Relaxed point defects in Al2Te2S (Imm2)

Each is one defect in a periodic cell, named by the atoms that it adds and removes. Nearby atoms may have rearranged, and its site needn't be the most stable one. Unless it was free, the lattice is the bulk crystal's, which may come from another functional.

Zn in place of one Al atom (Al19S10Te20Zn, charge +1), relaxed in r2SCAN+rVV10:
50
Lattice="6.1858 6.0147 8.7043 10.3097 -6.0147 2.9014 10.3097 6.0147 -2.9014" pbc="T T T"
S 12.368 6.035 -1.319
Al 8.227 4.227 -0.055
Al 12.363 4.213 -0.108
Al 12.392 7.71 0.1
S 6.189 -0.006 1.579
S 18.498 -0.003 1.568
Te 14.398 4.137 1.6
Te 6.134 4.166 1.601
Te 10.337 4.15 1.61
Te 18.595 4.179 1.618
Te 14.504 7.852 1.725
S 11.324 0.028 1.844
S 13.474 0.029 1.852
Al 6.169 1.797 2.84
Al 18.564 1.828 2.802
Al 6.237 -1.793 2.873
Al 10.53 1.944 2.997
Al 14.258 1.971 3.029
Zn 10.492 -1.991 3.052
Al 14.21 -1.945 3.06
S 8.269 5.947 4.434
Te 8.315 1.844 4.452
Te 16.454 1.845 4.476
S 16.458 5.971 4.457
S 20.588 6.021 4.478
S 12.349 6.053 4.548
Te 16.528 10.115 4.521
Te 20.563 1.832 4.58
Te 12.381 2 4.837
Te 12.378 -1.931 4.862
Al 8.289 4.189 5.749
Al 20.611 4.211 5.733
Al 16.482 7.769 5.722
Al 16.452 4.199 5.751
Al 20.63 7.801 5.77
Al 12.366 7.868 5.786
Al 12.391 4.385 5.966
S 14.436 0.019 7.405
Te 18.538 4.063 7.383
Te 22.67 4.155 7.421
Te 10.25 7.922 7.413
Te 14.443 7.905 7.445
Te 18.543 7.876 7.406
Te 10.272 4.175 7.527
Te 22.673 7.895 7.466
Te 14.505 4.171 7.558
Al 18.5 1.72 8.616
Al 14.458 -1.782 8.668
Al 14.468 1.78 8.728
Te 16.537 1.834 10.349

Zn in place of one Al atom (Al47S24Te48Zn, charge -1), relaxed in r2SCAN+rVV10:
120
Lattice="0 12.0294 11.6057 0 12.0294 -11.6057 -12.3716 0 11.6057" pbc="T T T"
Te 0.001 13.922 -7.06
Te -0.001 10.15 -7.029
Al 0 7.807 -5.801
Al 0 16.249 -5.826
S -6.185 12.032 -4.171
S -2.07 12.03 -4.181
Te -2.062 7.896 -4.128
Te -2.061 16.164 -4.142
Al -6.183 10.243 -2.897
Al -2.051 10.242 -2.902
Al -6.206 13.826 -2.898
Al -2.064 13.823 -2.913
S -0.001 6.093 -1.368
S -4.159 6.006 -1.267
S -4.117 18.045 -1.27
S -0.001 18.046 -1.272
Te 0.001 1.893 -1.218
Te -4.119 10.143 -1.229
Te -8.248 10.15 -1.226
Te 0 10.188 -1.226
Te -8.263 13.922 -1.241
Te -4.123 13.914 -1.241
Te 0 13.923 -1.238
Te 0 22.187 -1.216
Al 0.001 7.799 -0.064
Al -4.081 4.223 0.026
Al -4.108 7.794 0.001
Al -4.129 16.251 0
Al 0.001 16.256 -0.001
Al -4.126 19.836 0.002
Al 0 19.84 -0.004
S -10.301 12.038 1.628
S -6.18 12.034 1.63
S -2.063 12.035 1.628
Te -2.06 4.149 1.676
Te -6.181 7.902 1.67
Te -2.046 7.902 1.658
Te -6.182 16.157 1.666
Te -2.062 16.159 1.667
Te -2.062 19.936 1.674
Al -2.075 1.832 2.866
Al -6.182 10.243 2.899
Al -2.06 10.232 2.888
Al -10.309 10.256 2.901
Al -6.187 13.826 2.905
Al -2.061 13.821 2.905
Al -10.295 13.862 2.868
Al -2.062 22.284 2.9
S -8.247 6.017 4.53
S -4.126 6.021 4.53
S -0.004 6.026 4.529
S -4.127 18.045 4.531
S -0.002 18.048 4.528
S -8.25 18.051 4.53
Te -4.128 1.877 4.577
Te -8.245 10.146 4.572
Te -4.12 10.148 4.572
Te -0.001 10.149 4.569
Te -8.242 13.907 4.579
Te -4.12 13.915 4.575
Te -4.127 22.174 4.571
Al -8.261 4.227 5.808
Al -4.129 4.221 5.79
Al -8.253 7.808 5.803
Al -4.124 7.808 5.804
Al 0 7.81 5.805
Al -8.242 16.252 5.791
Al -4.109 16.256 5.81
Al 0 16.267 5.819
Al -8.248 19.838 5.804
Al -4.118 19.837 5.804
S -10.305 12.031 7.424
S -6.189 12.032 7.435
S -2.084 12.023 7.421
Te -10.31 4.128 7.482
Te -6.188 4.135 7.469
Te -10.31 7.896 7.477
Te -6.186 7.902 7.475
Te -2.063 7.9 7.479
Te -10.311 16.164 7.463
Te -6.183 16.165 7.47
Te -2.061 16.156 7.484
Te -10.309 19.93 7.48
Te -6.186 19.932 7.475
Al -10.361 1.773 8.719
Al -10.319 10.243 8.703
Al -6.188 10.243 8.709
Al -2.058 10.247 8.706
Al -10.309 13.823 8.693
Al -6.167 13.825 8.708
Al -2.01 13.802 8.721
Al -10.313 22.277 8.705
S -8.216 6.007 10.339
S -8.258 18.046 10.336
Te -8.253 10.143 10.376
Te -4.123 10.15 10.38
Te -8.25 13.914 10.365
Te -4.109 13.921 10.364
Al -8.288 4.224 11.633
Zn -12.369 4.283 11.568
Al -8.263 7.795 11.607
Al -8.241 16.251 11.605
Al -8.245 19.837 11.607
S -10.312 12.034 13.233
S -6.194 12.033 13.236
S -2.072 12.037 13.233
Te -10.311 4.149 13.283
Te -10.325 7.903 13.265
Te -6.191 7.9 13.276
Te -10.309 16.16 13.274
Te -6.189 16.156 13.27
Te -10.309 19.938 13.28
Al -10.311 10.232 14.494
Al -6.189 10.242 14.505
Al -10.31 13.821 14.51
Al -6.184 13.825 14.51
Te -8.252 10.149 16.178
Te -12.37 13.925 16.18
Te -8.251 13.915 16.18
S -10.29 12.023 19.025
